Relaxed structures: amorphous SiO2/HfO2 with an oxide layer of 50% Li and 50% Tc

Each slab has the added oxide between SiO2 below and HfO2 above. Learned potentials melted, quenched and relaxed it. DFT then relaxed only its middle, for up to 12 steps.

A slab (Hf24Li4O112Si24Tc4), relaxed in r2SCAN:
168
Lattice="10.5 0 0 0 10.5 0 0 0 30" pbc="T T F"
O 0.204 5.249 5.238
O 2.096 7.242 5.371
O 9.776 2.42 5.493
O 7.091 1.838 5.638
O 10 7.893 5.593
O 7.37 8.236 5.576
O 4.869 7.239 5.707
O 8.949 10.359 5.702
Si 0.604 6.722 5.859
Si 8.625 1.405 6.125
Si 10.411 3.842 6.075
O 4.255 3.054 6.243
Si 3.409 7.758 6.216
Si 8.78 8.806 6.175
O 3.461 9.398 6.24
Si 6.324 7.329 6.429
Si 5.748 2.313 6.526
O 7.015 5.874 6.618
O 1.421 3.504 6.658
O 5.224 0.851 7.047
O 9.135 4.276 6.987
O 2.651 1.291 7.234
Si 2.862 2.906 7.165
Si 3.783 0.12 7.271
O 6.499 3.457 7.398
Si 7.624 4.631 7.442
O 0.657 6.54 7.476
O 3.221 7.095 7.694
O 8.755 1.414 7.768
O 8.639 8.682 7.823
O 6.136 8.044 7.892
Si 1.826 6.92 8.517
O 3.176 3.6 8.623
O 3.758 9.966 8.732
Si 7.291 8.768 8.783
O 7.843 4.937 9.006
O 7.026 10.352 9.03
Si 8.235 0.963 9.208
O 1.775 8.283 9.406
O 1.891 5.689 9.567
Si 2.375 4.195 9.931
Si 3.173 9.025 9.883
O 9.43 0.18 9.982
O 7.939 2.356 9.982
O 7.565 8.075 10.207
Si 7.609 3.928 10.27
O 4.29 7.935 10.296
O 1.121 3.345 10.56
O 6.019 3.803 10.603
O 3.468 4.331 11.12
O 2.923 9.896 11.193
Si 4.996 4.585 11.54
O 8.426 4.571 11.501
Si 9.643 0.078 11.584
O 5.456 6.094 11.639
Si 4.737 7.545 11.823
Si 7.544 8.348 11.819
Si 0.762 2.541 11.95
O 9.878 1.661 12.016
O 0.488 9.822 12.044
O 0.128 6.091 12.115
Li 1.768 6.788 12.094
O 1.984 1.531 12.181
O 8.367 9.736 12.169
O 5.99 8.51 12.287
Si 9.14 5.731 12.439
Si 1.987 10.413 12.39
O 5.073 1.198 12.47
O 8.178 7.053 12.551
O 3.476 7.444 12.78
O 5.112 3.986 13.088
O 0.75 3.484 13.271
Tc 5.07 2.292 13.73
O 2.431 10.091 13.869
O 9.126 4.965 13.96
Li 3.371 8.578 14.189
Si 10.482 4.255 14.439
O 3.663 2.116 14.675
O 6.452 2.064 14.664
O 1.051 5.564 14.834
O 5.182 10.034 14.953
Li 2.182 0.853 15.169
O 1.527 8.259 15.565
O 10.469 3.43 15.832
O 4.437 6.807 16.023
Tc 0.83 6.821 16.075
O 5.295 4.282 16.446
O 9.707 7.052 16.372
Tc 5.136 10.362 16.602
O 4.922 1.489 16.902
O 1.571 0.936 17.009
Tc 5.211 5.804 17.135
O 3.707 9.567 17.237
O 6.81 6.452 17.34
O 6.678 9.895 17.329
O 1.646 6.296 17.528
Hf 0.315 2.495 17.597
O 9.026 2.048 18.31
O 4.054 5.813 18.547
Hf 2.145 10.277 18.644
O 0.832 3.981 18.886
O 0.944 8.499 19.012
O 6.281 4.698 19.141
O 8.794 4.842 19.085
O 8.638 8.284 19.075
O 0.964 1.298 19.297
O 6.52 1.331 19.314
O 6.147 8.149 19.258
Hf 7.267 9.848 19.35
Hf 7.649 3.114 19.393
Hf 2.341 6.912 19.425
Hf 7.64 6.51 19.473
O 3.605 0.665 19.614
O 3.342 8.595 19.653
Li 2.148 2.825 19.895
O 3.853 3.176 20.464
Hf 10.266 4.668 20.556
Hf 10.099 8.419 20.565
O 8.876 10.251 20.559
Hf 5.003 1.483 20.673
Hf 4.939 4.77 20.675
Hf 10.214 1.303 20.807
Hf 4.909 8.113 20.777
O 8.962 2.983 20.875
O 3.715 6.412 20.925
O 1.052 6.468 20.895
O 9.087 6.574 20.876
O 5.997 9.984 21.084
O 6.314 3.125 21.182
O 6.316 6.495 21.151
O 0.881 10.024 21.221
O 0.948 3.04 21.284
O 5.077 1.282 22.825
O 10.329 1.283 22.824
O 5.077 4.782 22.826
O 10.328 4.782 22.821
O 5.078 8.281 22.823
O 10.327 8.288 22.823
O 2.357 1.286 23.018
O 7.607 1.28 23.023
O 2.356 4.785 23.02
O 7.604 4.779 23.02
O 2.356 8.287 23.015
O 7.606 8.283 23.021
Hf 1.242 3.035 23.306
Hf 6.491 3.029 23.309
Hf 1.242 6.537 23.303
Hf 6.492 6.531 23.308
Hf 1.239 10.037 23.304
Hf 6.491 10.032 23.309
Hf 3.825 1.283 24.41
Hf 9.079 1.281 24.411
Hf 3.828 4.784 24.411
Hf 9.079 4.781 24.407
Hf 3.825 8.285 24.406
Hf 9.078 8.284 24.409
O 2.68 3.036 24.835
O 5.122 3.032 24.783
O 7.932 3.032 24.837
O 10.373 3.035 24.779
O 2.682 6.537 24.83
O 5.124 6.536 24.782
O 7.934 6.531 24.832
O 10.374 6.536 24.776
O 2.675 10.036 24.834
O 5.116 10.032 24.777
O 7.927 10.033 24.842
O 10.37 10.037 24.779

A slab (Hf24Li4O112Si24Tc4), relaxed in r2SCAN:
168
Lattice="10.5 0 0 0 10.5 0 0 0 30" pbc="T T F"
O 7.592 0.254 5.286
O 5.003 0.852 5.276
O 8.409 8.034 5.291
O 10.147 10.115 5.512
O 2.281 0.068 5.562
O 4.732 4.597 5.726
O 7.334 5.437 5.663
O 6.743 2.852 5.831
Si 8.635 9.6 5.813
Si 6.46 1.243 5.946
O 3.147 2.494 6.029
O 2.041 4.934 5.999
Si 3.574 0.929 6.074
O 9.927 5.965 6.096
Si 8.407 6.592 6.121
Si 6.264 4.363 6.281
Si 3.355 4.049 6.414
Si 0.918 10.482 6.46
Si 0.693 5.272 6.867
O 0.814 1.424 7.183
O 8.428 9.501 7.423
O 6.341 0.931 7.538
O 0.218 3.897 7.532
O 3.861 0.274 7.55
O 7.872 6.981 7.614
O 5.873 8.886 7.729
O 0.94 9.397 7.664
O 6.105 4.55 7.913
O 3.555 4.084 8.04
O 1.153 6.205 8.095
Si 7.405 8.448 8.118
Si 5.293 10.36 8.191
Si 0.314 2.493 8.273
O 9.287 2.164 8.666
Si 4.897 4.13 8.953
Si 0.572 9.462 9.264
Li 2.981 1.054 9.36
O 1.297 2.46 9.59
Si 1.097 6.647 9.637
O 9.761 10.333 9.63
O 5.301 2.737 9.67
O 0.217 7.985 9.729
O 7.462 8.37 9.717
O 5.043 10.473 9.765
Si 9.06 1.242 9.989
O 2.627 6.955 10.021
O 1.916 10.053 9.994
O 4.6 5.149 10.129
O 7.501 1.354 10.293
O 0.373 5.595 10.605
O 5.056 7.583 10.629
Si 3.933 6.45 10.809
Si 6.386 2.403 10.874
Si 6.6 7.893 11.021
Si 0.923 2.319 11.238
O 9.887 1.818 11.257
O 7.015 3.781 11.409
Si 5.246 10.378 11.421
O 7.274 6.553 11.614
Si 2.197 10.168 11.672
O 2.037 1.313 11.791
O 6.419 9.33 11.81
O 5.584 1.41 11.892
O 3.793 9.947 11.939
O 0.988 3.657 12.091
Si 0.185 5.072 12.136
O 3.514 6.052 12.293
Si 7.481 5.082 12.369
O 9.121 4.934 12.476
O 1.26 9.264 12.491
O 1.004 5.945 13.241
O 6.626 5.013 13.699
Si 2.639 5.997 13.665
O 5.908 7.686 13.914
Li 1.725 8.672 14.097
Li 5.042 4.206 14.559
O 3.142 4.787 14.601
O 2.833 7.247 14.639
O 8.368 6.57 14.909
Tc 6.58 6.815 15.181
O 4.312 2.394 15.656
O 0.714 8.672 15.702
O 5.363 5.713 15.869
Hf 10.172 7.01 15.851
O 1.558 2.872 16.022
O 2.676 0.401 16.332
Hf 3.107 5.88 16.444
O 6.659 7.918 16.447
O 1.151 5.901 16.468
Tc 2.945 2.193 16.648
Hf 2.056 9.139 17.111
O 3.559 7.816 17.157
O 3.54 4.082 17.415
O 9.257 7.46 17.41
O 10.117 0.688 17.745
O 9.601 3.982 17.975
O 2.904 1.849 18.424
O 0.826 8.802 18.636
O 7.959 1.891 18.902
O 3.046 6.114 18.927
O 5.568 6.078 18.967
O 3.103 9.613 18.95
O 5.599 9.612 19.035
O 0.341 5.953 19.07
O 5.277 2.527 19.204
Hf 4.413 7.829 19.195
O 8.578 9.643 19.204
Tc 9.453 0.949 19.264
Hf 4.378 4.42 19.321
Hf 9.637 7.798 19.333
O 8.472 5.931 19.385
Hf 4.353 0.709 19.532
Tc 9.747 4.504 19.562
O 10.256 2.532 19.781
O 0.22 0.253 20.394
Hf 1.745 9.435 20.542
Hf 6.831 2.464 20.619
Hf 1.815 6.076 20.56
Hf 6.868 6.12 20.62
Hf 7.016 9.562 20.585
O 5.916 4.333 20.811
O 5.807 7.825 20.765
Li 1.373 2.62 20.939
O 8.437 4.03 20.874
O 0.538 4.433 20.874
O 3.172 4.427 20.921
O 0.568 7.751 20.896
O 3.159 7.794 20.906
O 3.038 0.608 21.019
O 5.786 0.748 20.984
O 8.299 7.823 21.01
O 8.289 0.825 21.073
O 1.96 2.519 22.683
O 7.208 2.523 22.694
O 1.957 6.023 22.687
O 7.204 6.025 22.7
O 1.955 9.514 22.683
O 7.203 9.518 22.696
O 4.488 2.518 22.884
O 9.736 2.52 22.888
O 4.487 6.019 22.881
O 9.733 6.02 22.888
O 4.484 9.516 22.889
O 9.731 9.516 22.892
Hf 3.375 0.767 23.166
Hf 8.623 0.768 23.178
Hf 3.373 4.268 23.166
Hf 8.621 4.269 23.18
Hf 3.37 7.767 23.169
Hf 8.617 7.768 23.182
Hf 0.713 2.516 24.271
Hf 5.958 2.517 24.278
Hf 0.708 6.017 24.274
Hf 5.952 6.018 24.281
Hf 0.711 9.514 24.273
Hf 5.957 9.516 24.281
O 2.006 0.765 24.637
O 7.253 0.77 24.649
O 2.006 4.264 24.64
O 2.006 7.77 24.647
O 4.811 0.769 24.7
O 10.066 0.768 24.7
O 4.81 4.27 24.697
O 7.253 4.265 24.655
O 10.065 4.27 24.702
O 4.809 7.764 24.7
O 7.253 7.772 24.66
O 10.064 7.765 24.704

A slab (Hf24Li4O112Si24Tc4), relaxed in r2SCAN:
168
Lattice="10.5 0 0 0 10.5 0 0 0 30" pbc="T T F"
O 1.678 7.81 5.17
O 2.26 10.498 5.403
O 1.025 2.388 5.613
O 9.948 6.637 5.635
O 1.518 5.007 5.668
O 4.038 8.484 5.822
O 7.526 5.428 5.941
Si 2.509 8.99 5.928
Si 1.042 6.544 5.952
Si 2.102 1.363 6.278
O 3.497 2.172 6.268
O 5.747 3.474 6.343
O 5.216 6.1 6.303
O 5.687 0.768 6.428
Si 0.705 3.779 6.388
O 9.637 4.157 6.361
Si 9.001 5.64 6.49
Si 6.244 4.941 6.789
Si 4.938 7.596 6.831
Si 4.978 2.168 6.883
O 6.199 8.6 7.103
O 2.074 9.091 7.481
O 1.365 6.654 7.551
Si 6.011 10.142 7.569
O 1.629 1.094 7.827
O 0.963 3.523 7.99
O 8.922 6.267 7.982
O 7.383 0.137 8.237
O 4.189 7.248 8.199
O 9.574 1.588 8.286
O 6.573 4.87 8.396
O 4.911 2.234 8.526
Si 1.471 7.997 8.476
Si 0.591 2.062 8.63
O 3.576 4.459 8.58
O 4.709 10.22 8.595
O 10.448 8.305 8.903
Si 8.236 1.189 9.105
Si 9.341 7.176 9.225
O 7.427 2.593 9.318
Si 4.598 1.008 9.588
Si 6.707 3.959 9.714
Si 3.937 7.446 9.795
O 2.38 7.939 9.818
O 7.879 7.476 9.96
Si 3.898 4.515 10.126
O 0.798 2.164 10.249
O 3.207 1.251 10.371
O 8.672 0.696 10.534
O 5.318 3.784 10.53
O 9.807 6.259 10.538
O 4.037 6.066 10.618
O 4.963 8.435 10.605
O 5.593 0.532 10.829
O 7.655 4.766 10.764
Si 8.226 6.237 11.017
Si 2.201 2.287 11.101
O 2.796 3.769 11.106
Li 9.557 2.162 11.21
Si 5.55 9.586 11.566
Li 8.534 0.227 12.202
O 7.082 9.274 12.187
O 7.774 6.67 12.505
O 1.803 1.867 12.623
O 9.817 4.583 12.641
O 4.591 9.614 12.905
O 9.632 1.639 12.99
Si 7.492 8.07 13.248
Si 0.561 1.647 13.638
O 8.822 8.331 14.143
O 6.171 7.967 14.176
Tc 9.736 4.293 14.279
Si 4.886 8.947 14.348
O 0.869 0.396 14.599
O 0.509 3.065 14.664
O 8.21 3.757 14.672
O 2.883 4.981 14.679
O 9.969 5.824 15.137
O 3.732 8.16 15.113
O 5.506 10.265 15.256
O 5.771 2.534 15.697
Hf 9.523 7.743 15.922
Si 1.199 10.346 16.072
O 6.51 6.562 16.241
O 0.76 8.693 16.194
Tc 2.938 4.612 16.309
O 7.907 8.953 16.431
O 2.769 10.245 16.366
Tc 5.92 1.056 16.454
O 2.938 2.94 16.469
O 1.516 5.381 17.05
O 4.359 5.389 16.998
O 7.525 0.939 17.09
Hf 3.151 8.425 17.059
O 0.453 0.638 17.234
Tc 6.815 7.818 17.299
O 5.11 8.518 17.332
O 8.663 6.919 17.603
O 4.887 1.033 17.78
O 2.989 6.957 18.706
O 9.962 4.907 18.941
O 6.397 6.846 18.925
O 6.987 9.232 18.851
O 2.722 9.473 18.855
O 3.051 4.33 19.01
O 6.381 4.383 18.975
O 9.941 9.293 18.963
Hf 0.988 0.319 19.171
Hf 8.369 0.262 19.181
Hf 4.669 5.611 19.219
Hf 1.31 5.448 19.276
Hf 8.134 5.514 19.33
Li 4.167 0.545 19.677
O 2.333 1.609 19.668
O 9.938 1.38 19.782
O 7.208 1.651 19.753
O 1.078 7.104 20.413
Hf 2.953 8.316 20.479
Hf 3.068 3.092 20.637
Hf 6.35 3.121 20.613
O 4.657 7.11 20.629
O 8.299 7.096 20.572
Hf 6.368 8.353 20.558
O 4.717 1.996 20.724
Li 9.908 3.136 20.742
Hf 9.937 8.293 20.653
O 4.7 9.576 20.932
O 1.33 4.343 20.97
O 8.094 4.348 20.995
O 4.693 4.544 21.006
O 1.194 9.637 21.009
O 8.212 9.703 21.02
O 2.95 3.256 22.692
O 6.452 3.256 22.693
O 9.952 3.257 22.695
O 2.952 8.506 22.681
O 6.449 8.508 22.681
O 9.952 8.511 22.679
O 2.951 0.532 22.875
O 6.451 0.532 22.879
O 9.951 0.537 22.877
O 2.952 5.78 22.887
O 6.452 5.78 22.885
O 9.952 5.783 22.875
Hf 1.201 4.665 23.176
Hf 4.701 4.666 23.177
Hf 8.202 4.665 23.177
Hf 1.2 9.918 23.163
Hf 4.7 9.916 23.161
Hf 8.201 9.919 23.162
Hf 2.951 1.998 24.271
Hf 6.451 1.998 24.273
Hf 9.952 1.999 24.275
Hf 2.952 7.254 24.268
Hf 6.452 7.255 24.267
Hf 9.952 7.253 24.262
O 1.202 3.292 24.648
O 4.7 3.291 24.646
O 8.2 3.291 24.649
O 1.2 8.544 24.634
O 4.699 8.545 24.635
O 8.198 8.544 24.631
O 1.201 0.849 24.694
O 4.7 0.849 24.692
O 8.201 0.849 24.695
O 1.197 6.104 24.697
O 4.702 6.104 24.7
O 8.205 6.105 24.697

A slab (Hf24Li4O112Si24Tc4), relaxed in r2SCAN:
168
Lattice="10.5 0 0 0 10.5 0 0 0 30" pbc="T T F"
O 0.426 2.668 5.193
O 3.056 2.138 5.315
O 5.72 2.302 5.258
O 8.345 2.953 5.345
O 6.562 4.777 5.824
Si 6.883 3.196 5.953
Si 4.426 1.811 6.106
Si 1.737 2.535 6.149
Si 9.728 3.36 6.053
O 4.343 6.039 6.148
O 10.031 4.957 6.179
O 3.531 8.483 6.226
O 1.696 6.511 6.327
O 4.562 0.267 6.482
Si 3.181 6.99 6.728
O 1.871 3.975 6.917
Si 5.746 5.693 6.872
Si 0.891 5.282 7.019
O 1.403 1.349 7.225
Si 4.098 9.515 7.349
O 6.633 6.939 7.36
O 4.299 2.592 7.529
O 6.863 2.815 7.548
O 9.836 2.84 7.608
O 9.449 0.381 8.083
Si 0.095 1.511 8.18
O 5.412 4.876 8.234
O 5.341 8.984 8.238
Si 5.512 3.273 8.348
O 3.284 7.019 8.363
O 7.892 8.933 8.41
O 2.936 9.624 8.501
O 0.522 5.616 8.557
Si 6.588 8.017 8.565
Si 8.509 10.188 9.219
Si 2.832 8.25 9.347
O 0.509 1.714 9.73
O 5.587 2.704 9.82
O 1.322 7.885 9.774
O 7.571 0.678 9.988
Si 0.898 6.324 9.991
O 6.28 7.301 9.988
O 9.423 9.425 10.37
O 3.833 8.274 10.625
O 2.187 5.644 10.765
O 10.245 6.284 11.119
Si 5.157 7.482 11.125
Li 7.839 1.946 11.186
Si 0.769 1.439 11.28
Si 5.193 2.346 11.331
O 1.986 0.387 11.509
O 3.844 3.281 11.524
O 4.603 0.817 11.584
O 4.601 6.075 11.759
Si 9.427 9.774 11.931
O 9.952 0.832 12.045
O 1.178 2.862 11.961
Si 3.033 5.883 12.116
O 6.437 2.591 12.274
O 8.183 7.145 12.307
O 5.799 8.311 12.356
Si 3.295 0.519 12.468
Si 9.809 7.02 12.512
Si 2.646 3.157 12.592
O 10.353 8.603 12.603
O 8.021 9.703 12.796
O 2.55 7.183 12.998
Si 7.267 8.263 13.018
O 2.643 4.681 13.204
O 3.415 9.723 13.401
O 3.02 1.824 13.465
Li 6.927 2.288 13.931
O 10.152 6.326 13.9
Si 3.127 8.284 14.027
Li 1.197 5.464 14.405
O 0.363 0.471 14.647
O 7.154 7.798 14.578
O 4.303 7.766 14.938
O 8.319 3.027 14.998
O 0.55 3.692 14.954
O 1.837 8.546 15.096
O 6.283 0.833 15.218
Li 8.962 6.911 15.363
Tc 0.674 9.745 15.728
Tc 9.653 3.596 15.915
Hf 5.921 7.322 16.071
O 9.744 8.928 16.066
O 3.464 3.43 16.186
O 9.251 5.17 16.575
O 4.839 5.746 16.732
Tc 6.333 0.363 16.833
O 5.756 9.22 16.854
O 2.053 5.605 16.982
O 1.341 10.487 17.148
O 9.946 2.495 17.159
O 7.536 7.061 17.166
O 7.968 0.683 17.341
Tc 3.516 4.645 17.331
O 5.14 1.321 17.638
Hf 8.471 6.049 18.607
O 4.505 3.916 18.655
O 2.233 4.062 18.755
O 10.3 7.154 18.796
O 7.04 4.758 18.893
O 10.053 9.741 19.028
O 9.976 4.633 19.081
O 3.154 9.625 19.145
O 3.053 6.685 19.16
O 6.556 10.194 19.244
Hf 1.365 0.269 19.337
Hf 1.266 5.837 19.279
Hf 8.559 0.571 19.474
Hf 4.612 0.584 19.65
O 2.793 1.616 19.846
O 10.428 1.626 19.857
O 8.037 2.329 20.187
O 8.165 7.419 20.183
Hf 3.324 3.516 20.45
O 5.156 2.246 20.516
Hf 6.563 3.801 20.525
O 5.096 7.429 20.538
Hf 3.203 8.092 20.541
Hf 10.099 8.331 20.527
Hf 9.899 3.434 20.623
Hf 6.579 8.598 20.673
O 1.265 7.193 20.887
O 1.349 4.396 21.025
O 1.256 9.765 21.029
O 8.435 9.88 21.089
O 4.82 4.702 21.161
O 8.351 4.654 21.201
O 4.837 9.875 21.17
O 3.101 8.649 22.747
O 6.605 8.644 22.749
O 10.099 8.648 22.747
O 3.102 3.397 22.754
O 6.61 3.395 22.758
O 10.1 3.397 22.757
O 3.104 0.675 22.943
O 6.603 0.672 22.938
O 10.099 0.675 22.941
O 6.602 5.921 22.95
O 10.098 5.922 22.949
O 3.099 5.921 22.95
Hf 1.347 4.808 23.24
Hf 4.85 4.809 23.241
Hf 8.35 4.804 23.244
Hf 1.349 10.061 23.227
Hf 4.852 10.058 23.231
Hf 8.351 10.055 23.227
Hf 3.102 2.144 24.336
Hf 6.603 2.137 24.336
Hf 10.1 2.14 24.337
Hf 3.098 7.397 24.334
Hf 6.601 7.394 24.336
Hf 10.098 7.396 24.333
O 1.352 3.435 24.711
O 4.85 3.436 24.711
O 8.351 3.432 24.719
O 1.347 8.688 24.699
O 4.846 8.69 24.705
O 8.35 8.687 24.705
O 1.35 0.994 24.756
O 4.855 0.993 24.759
O 8.349 0.988 24.757
O 1.347 6.247 24.764
O 4.85 6.249 24.763
O 8.348 6.245 24.766

A slab (Hf24Li4O112Si24Tc4), relaxed in r2SCAN:
168
Lattice="10.5 0 0 0 10.5 0 0 0 30" pbc="T T F"
O 8.34 2.939 5.184
O 9.342 5.638 5.423
O 2.795 9.296 5.614
O 0.24 7.899 5.747
O 4.373 0.968 5.772
O 0.444 3.66 5.782
Si 9.357 4.074 5.87
O 2.63 5.498 5.888
O 7.881 7.636 6.144
O 5.598 9.187 6.194
O 5.832 3.13 6.312
Si 9.432 7.019 6.291
Si 4.148 9.952 6.319
O 2.979 3.093 6.389
Si 1.805 4.212 6.514
O 5.072 6.774 6.481
Si 1.552 8.604 6.487
Si 4.413 2.364 6.62
Si 7.42 2.819 6.592
Si 6.339 7.835 6.758
Si 3.541 6.37 6.936
O 8.438 3.956 7.268
O 2.469 7.542 7.351
O 0.802 9.751 7.35
O 7.462 1.465 7.525
O 9.897 6.681 7.831
O 3.784 10.035 7.912
O 1.189 4.68 7.97
O 4.423 2.023 8.208
O 3.766 5.393 8.211
O 6.7 7.83 8.336
Si 0.62 0.262 8.589
O 9.77 1.144 8.576
O 1.883 1.278 8.59
Si 3.447 0.871 8.773
Si 0.252 5.694 8.831
Si 8.202 1.289 8.98
O 5.778 5.735 9.704
O 7.797 2.651 9.757
O 9.713 4.869 9.76
Si 4.212 5.346 9.796
Si 6.528 7.168 9.798
O 1.101 6.574 9.896
O 0.747 9.815 9.902
O 7.946 0.066 10.013
O 3.82 0.516 10.277
O 3.938 3.839 10.358
O 7.969 6.775 10.368
O 5.789 8.193 10.792
Si 8.843 5.56 10.944
O 3.679 6.331 11.021
Si 7.549 2.929 11.331
Si 0.852 6.67 11.499
Si 0.793 9.704 11.508
Si 8.335 0.129 11.62
O 5.994 2.947 11.676
O 8.098 4.388 11.745
Si 4.443 3.29 11.82
Si 3.538 0.442 11.861
O 9.832 6.364 11.931
O 1.109 8.185 12.001
O 9.827 10.143 12.012
O 1.983 0.084 12.14
O 8.299 1.695 12.079
Si 5.867 8.862 12.274
O 7.271 9.692 12.335
O 3.704 1.974 12.377
O 1.693 5.603 12.365
O 4.556 9.829 12.44
Si 3.275 5.868 12.575
O 4.186 4.532 12.846
O 6.22 1.14 13.526
O 6.044 7.826 13.491
O 3.467 6.758 13.895
Li 10.295 7.508 14.082
Li 5.329 6.043 14.289
O 10.051 5.652 14.533
O 8.97 8.752 14.764
Tc 5.869 1.476 15.115
O 10.242 2.923 15.095
O 5.294 3.131 15.128
Li 9.576 1.146 15.185
O 4.321 0.641 15.28
Hf 7.116 8.309 15.252
O 7.631 1.69 15.665
Tc 9.818 4.465 15.743
O 1.009 7.685 15.74
O 6.256 6.496 15.822
Hf 2.859 6.958 15.9
O 6.47 9.989 16.141
O 8.166 4.513 16.181
O 3.417 5.098 16.227
O 4.101 8.361 16.349
O 0.085 0.051 16.463
Hf 9.977 8.64 16.633
O 2.255 2.446 16.652
O 8.167 7.529 16.786
Hf 3.966 3.355 16.894
O 0.256 4.886 17.108
Hf 4.571 10.077 17.231
O 5.503 1.591 17.309
O 5.967 4.635 17.605
Tc 6.899 6.095 17.575
Hf 7.625 1.199 17.679
Hf 1.043 1.3 17.706
O 9.445 2.128 17.846
O 2.783 0.162 17.921
O 8.502 10.015 18.286
O 2.896 6.76 18.361
O 10.27 7.913 18.449
O 6.009 7.144 18.514
O 8.329 5.781 18.592
O 3.809 3.293 18.838
O 4.836 9.846 19.134
O 7.294 2.354 19.241
O 0.854 2.592 19.402
Li 5.391 2.302 19.487
O 0.984 10.355 19.465
Hf 9.176 2.821 19.798
Hf 9.996 6.425 19.859
Hf 9.657 9.73 19.868
O 1.346 5.214 20.035
Hf 3.022 10.112 19.972
Tc 2.722 6.61 20.079
Hf 2.454 3.316 20.238
O 1.263 7.59 20.349
O 3.498 1.393 20.628
O 9.321 4.642 20.618
O 3.709 5.139 20.59
O 3.699 8.055 20.618
O 9.3 1.07 20.673
O 9.152 8.021 20.72
O 2.542 2.963 22.324
O 7.794 2.963 22.314
O 2.543 6.462 22.325
O 7.795 6.462 22.314
O 2.542 9.965 22.325
O 7.793 9.964 22.315
O 5.068 2.958 22.519
O 10.321 2.96 22.515
O 5.069 6.458 22.518
O 10.322 6.46 22.512
O 5.068 9.958 22.519
O 10.32 9.958 22.516
Hf 3.955 1.209 22.811
Hf 9.207 1.209 22.799
Hf 3.955 4.708 22.811
Hf 9.207 4.709 22.799
Hf 3.956 8.208 22.81
Hf 9.208 8.208 22.799
Hf 1.29 2.958 23.907
Hf 6.544 2.958 23.901
Hf 1.29 6.458 23.906
Hf 6.544 6.457 23.9
Hf 1.29 9.958 23.907
Hf 6.544 9.957 23.901
O 0.144 1.209 24.327
O 2.584 1.212 24.284
O 5.397 1.208 24.332
O 7.837 1.211 24.271
O 0.143 4.71 24.328
O 2.584 4.709 24.282
O 5.397 4.708 24.332
O 7.837 4.71 24.27
O 0.143 8.207 24.329
O 2.585 8.211 24.281
O 5.397 8.207 24.332
O 7.836 8.21 24.269
